Relaxed crystal structures

Ba2InO3Br (P4/nmm), relaxed in r2SCAN+rVV10:
{"group": "P4/nmm", "origin": 2, "cell": {"a": 4.245, "c": 15.42}, "sites": [["Ba", "2c", 0.25, 0.25, 0.092], ["Ba", "2c", 0.25, 0.25, 0.3401], ["In", "2c", 0.25, 0.25, 0.7929], ["O", "2c", 0.25, 0.25, 0.928], ["O", "4f", 0.75, 0.25, 0.2296], ["Br", "2c", 0.25, 0.25, 0.5754]]}

BaIn2Br4 (I-42d), relaxed in r2SCAN+rVV10:
{"group": "I-42d", "cell": {"a": 9.749, "c": 9.764}, "sites": [["Ba", "4a", 0, 0, 0], ["In", "8d", 0.618, 0.25, 0.125], ["Br", "16e", 0.9291, 0.1771, 0.2963]]}

KBaInBr4 (I212121), relaxed in r2SCAN+rVV10:
{"group": "I2_12_12_1", "cell": {"a": 9.737, "b": 9.776, "c": 9.743}, "sites": [["In", "4a", 0.3829, 0, 0.25], ["K", "4b", 0.25, 0.3623, 0], ["Ba", "4c", 0, 0.25, 0.378], ["Br", "8d", 0.0679, 0.073, 0.0778], ["Br", "8d", 0.322, 0.3219, 0.3267]]}

KBaInI4 (I212121), relaxed in r2SCAN+rVV10:
{"group": "I2_12_12_1", "cell": {"a": 10.426, "b": 10.464, "c": 10.393}, "sites": [["In", "4a", 0.3762, 0, 0.25], ["K", "4b", 0.25, 0.3677, 0], ["Ba", "4c", 0, 0.25, 0.3778], ["I", "8d", 0.0689, 0.0712, 0.074], ["I", "8d", 0.3218, 0.3185, 0.3233]]}

RbBaInI4 (I212121), relaxed in r2SCAN+rVV10:
{"group": "I2_12_12_1", "cell": {"a": 10.539, "b": 10.481, "c": 10.557}, "sites": [["In", "4a", 0.3733, 0, 0.25], ["Rb", "4b", 0.25, 0.3697, 0], ["Ba", "4c", 0, 0.25, 0.3775], ["I", "8d", 0.074, 0.0693, 0.0768], ["I", "8d", 0.3221, 0.3158, 0.3276]]}

RbBaInI4 (Cc), relaxed in r2SCAN+rVV10:
{"group": "Cc", "cell": {"a": 10.551, "b": 14.858, "c": 9.074, "beta": 125.05}, "sites": [["Ba", "4a", 0.75, 0.8755, 0.25], ["In", "4a", 0.9338, 0.1894, 0.3746], ["Rb", "4a", 0.3097, 0.0593, 0.1178], ["I", "4a", 0.991, -0.0036, 0.1375], ["I", "4a", 0.6026, 0.248, 0.3574], ["I", "4a", 0.8231, 0.6816, 0.5028], ["I", "4a", 0.5827, 0.073, 1.0015]]}

CsBaInI4 (P212121), relaxed in r2SCAN:
{"group": "P2_12_12_1", "cell": {"a": 10.691, "b": 10.799, "c": 11.544}, "sites": [["Cs", "4a", 0.2492, 0.1359, 0.4976], ["Ba", "4a", 0.0053, 0.2597, 0.0788], ["In", "4a", 0.1578, 0.4925, 0.7341], ["I", "4a", 0.0551, 0.4475, 0.3423], ["I", "4a", 0.0912, 0.5537, -0.002], ["I", "4a", 0.187, 0.8022, 0.6719], ["I", "4a", 0.1947, 0.1836, 0.8316]]}

KBa2In3Br8 (P1), relaxed in r2SCAN+rVV10:
{"group": "P1", "cell": {"a": 8.553, "b": 8.633, "c": 8.304, "alpha": 108.74, "beta": 108.98, "gamma": 111.18}, "sites": [["In", "1a", 0.8725, 0.6275, 0.25], ["In", "1a", 0.6295, 0.8739, 0.7566], ["In", "1a", 0.413, 0.2684, 0.6531], ["K", "1a", 0.2793, 0.4106, 0.1576], ["Ba", "1a", 0.7733, 0.1306, 0.3865], ["Ba", "1a", 0.1249, 0.7669, 0.8844], ["Br", "1a", 1.003, 0.0273, 0.1446], ["Br", "1a", 0.0212, 0.9948, 0.6405], ["Br", "1a", 0.3588, 0.8977, 0.3606], ["Br", "1a", 0.8889, 0.3547, 0.8509], ["Br", "1a", 0.1391, 0.525, 0.4994], ["Br", "1a", 0.5185, 0.1368, 0.9987], ["Br", "1a", 0.4951, 0.6839, 1.0133], ["Br", "1a", 0.6737, 0.4931, 0.4987]]}

KBaInBr4 (Cc), relaxed in r2SCAN+rVV10:
{"group": "Cc", "cell": {"a": 9.717, "b": 13.844, "c": 8.408, "beta": 124.12}, "sites": [["In", "4a", 0.75, 0.8732, 0.25], ["Ba", "4a", 0.9314, 0.1813, 0.372], ["K", "4a", 0.3368, 0.0665, 0.1562], ["Br", "4a", -0.0045, 0.0144, 0.1243], ["Br", "4a", 0.6045, 0.2677, 0.3394], ["Br", "4a", 0.8162, 0.6834, 0.4993], ["Br", "4a", 0.5747, 0.0869, 0.0001]]}

KBaInBr4 (Pnma), relaxed in r2SCAN+rVV10:
{"group": "Pnma", "cell": {"a": 13.255, "b": 4.525, "c": 16.639}, "sites": [["K", "4c", 0.0702, 0.25, 0.3984], ["In", "4c", 0.1002, 0.25, 0.8834], ["Ba", "4c", 0.2594, 0.25, 0.6491], ["Br", "4c", 0.345, 0.25, 0.0268], ["Br", "4c", 0.261, 0.25, 0.2868], ["Br", "4c", 0.0715, 0.25, 0.0976], ["Br", "4c", 0.0192, 0.25, 0.714]]}

KBaInBr4 (Cc), relaxed in r2SCAN+rVV10:
{"group": "Cc", "cell": {"a": 9.804, "b": 14.053, "c": 8.323, "beta": 125.49}, "sites": [["K", "4a", 0.75, 0.8808, 0.25], ["Ba", "4a", 0.965, 0.1828, 0.4028], ["In", "4a", 0.3316, 0.0623, 0.1451], ["Br", "4a", 0.0125, 0.0056, 0.1627], ["Br", "4a", 0.6424, 0.2628, 0.3837], ["Br", "4a", 0.8415, 0.6881, 0.5154], ["Br", "4a", 0.5993, 0.0889, 0.0331]]}
